Relaxed surfaces of SrGe2 (P-3m1)

Miller indices refer to the conventional cell with roughly a = 4.1 Å, c = 5.1 Å. A slab's termination, or an adsorbate's site, needn't be the most stable one. Unless it was free, the lattice is the bulk crystal's, which may come from another functional.

A (01-11) slab (10 Ge and 5 Sr atoms), relaxed in r2SCAN:
15
Lattice="4.1242 0 0 -2.0621 6.2805 0 0 0 27.5702" pbc="T T F"
Ge 2.062 2.25 7.573
Sr 2.062 6.025 7.892
Ge 0 3.562 8.161
Ge 0 4.376 10.656
Sr 2.062 1.964 10.807
Ge 2.062 5.836 11.086
Ge 0 0.181 13.59
Sr 0 4.062 13.785
Ge 2.062 1.663 13.98
Ge 2.062 2.289 16.484
Sr 2.062 6.161 16.764
Ge 0 3.749 16.915
Ge 0 4.562 19.409
Sr 2.062 2.1 19.678
Ge 2.062 5.875 19.998

A (10-11) slab (10 Ge and 5 Sr atoms), relaxed in r2SCAN:
15
Lattice="4.1242 0 0 2.0621 6.2805 0 0 0 28.6913" pbc="T T F"
Ge 2.062 1.624 7.835
Sr 4.124 4.472 8.458
Ge 4.124 1.154 9.198
Ge 2.062 5.367 10.678
Sr 2.062 2.245 11.383
Ge 4.124 5.422 12.196
Ge 4.124 3.253 13.579
Sr 4.124 0.187 14.346
Ge 2.062 3.401 15.112
Ge 2.062 1.232 16.496
Sr 4.124 4.41 17.309
Ge 4.124 1.287 18.013
Ge 2.062 5.5 19.493
Sr 2.062 2.183 20.234
Ge 4.124 5.031 20.856

A (11-22) slab (20 Ge and 10 Sr atoms), relaxed in r2SCAN:
30
Lattice="6.6103 0 0 0 7.1433 0 0 0 30.5188" pbc="T T F"
Sr 5.694 3.636 8.128
Ge 2.366 4.757 8.074
Ge 2.454 2.367 8.199
Ge 0.482 1.178 9.269
Sr 4.114 0.007 9.541
Ge 1.092 5.934 9.883
Ge 5.719 4.777 10.996
Sr 2.774 3.567 11.249
Ge 6.459 2.364 11.536
Ge 4.391 1.192 12.515
Sr 1.471 0.006 12.817
Ge 5.155 5.971 13.181
Ge 3.094 4.764 14.149
Sr 0.17 3.565 14.437
Ge 3.861 2.378 14.751
Ge 1.818 1.194 15.767
Sr 5.509 0.007 16.081
Ge 2.585 5.951 16.37
Ge 0.524 4.744 17.338
Sr 4.208 3.566 17.702
Ge 1.288 2.38 18.004
Ge 5.83 1.208 18.982
Sr 2.905 0.005 19.27
Ge 6.571 5.938 19.523
Ge 4.587 4.781 20.635
Sr 1.565 3.564 20.978
Ge 5.197 2.393 21.25
Ge 3.225 1.205 22.319
Ge 3.313 5.958 22.445
Sr 6.595 7.079 22.391

A (02-21) slab (36 Ge and 18 Sr atoms), relaxed in r2SCAN:
54
Lattice="4.1242 0 0 0 21.8638 0 0 0 30.5904" pbc="T T F"
Ge 0 13.942 7.664
Sr 0 21.775 7.987
Ge 2.062 2.237 8.104
Ge 0 3.359 8.995
Ge 2.062 14.334 9.006
Sr 2.062 5.793 9.3
Sr 0 16.923 9.438
Ge 0 8.284 9.604
Ge 2.062 19.443 9.638
Ge 2.062 9.379 10.527
Sr 0 11.911 10.624
Ge 0 20.516 10.781
Sr 2.062 1.065 11.171
Ge 2.062 14.462 11.492
Ge 0 3.438 11.605
Ge 2.062 4.752 12.356
Ge 0 15.743 12.36
Sr 0 7.166 12.672
Sr 2.062 18.182 12.71
Ge 2.062 9.569 13.11
Ge 0 20.474 13.346
Ge 0 10.895 13.833
Ge 2.062 21.775 14.155
Sr 2.062 13.259 14.333
Sr 0 2.308 14.543
Ge 2.062 4.693 14.921
Ge 0 15.625 14.917
Ge 0 6.024 15.669
Ge 2.062 16.956 15.673
Sr 2.062 8.409 16.048
Sr 0 19.322 16.258
Ge 0 10.806 16.435
Ge 2.062 21.686 16.757
Ge 2.062 12.107 17.245
Ge 0 1.148 17.48
Sr 2.062 3.551 17.919
Sr 0 14.399 17.881
Ge 0 5.965 18.235
Ge 2.062 16.838 18.23
Ge 2.062 7.279 18.985
Ge 0 18.119 19.098
Sr 0 9.653 19.419
Ge 2.062 12.065 19.809
Sr 2.062 20.67 19.966
Ge 0 1.339 20.063
Ge 2.062 2.433 20.987
Ge 0 13.137 20.952
Sr 2.062 15.658 21.152
Sr 0 4.924 21.29
Ge 2.062 7.359 21.595
Ge 0 18.246 21.585
Ge 0 8.48 22.486
Sr 2.062 10.806 22.604
Ge 2.062 18.639 22.927
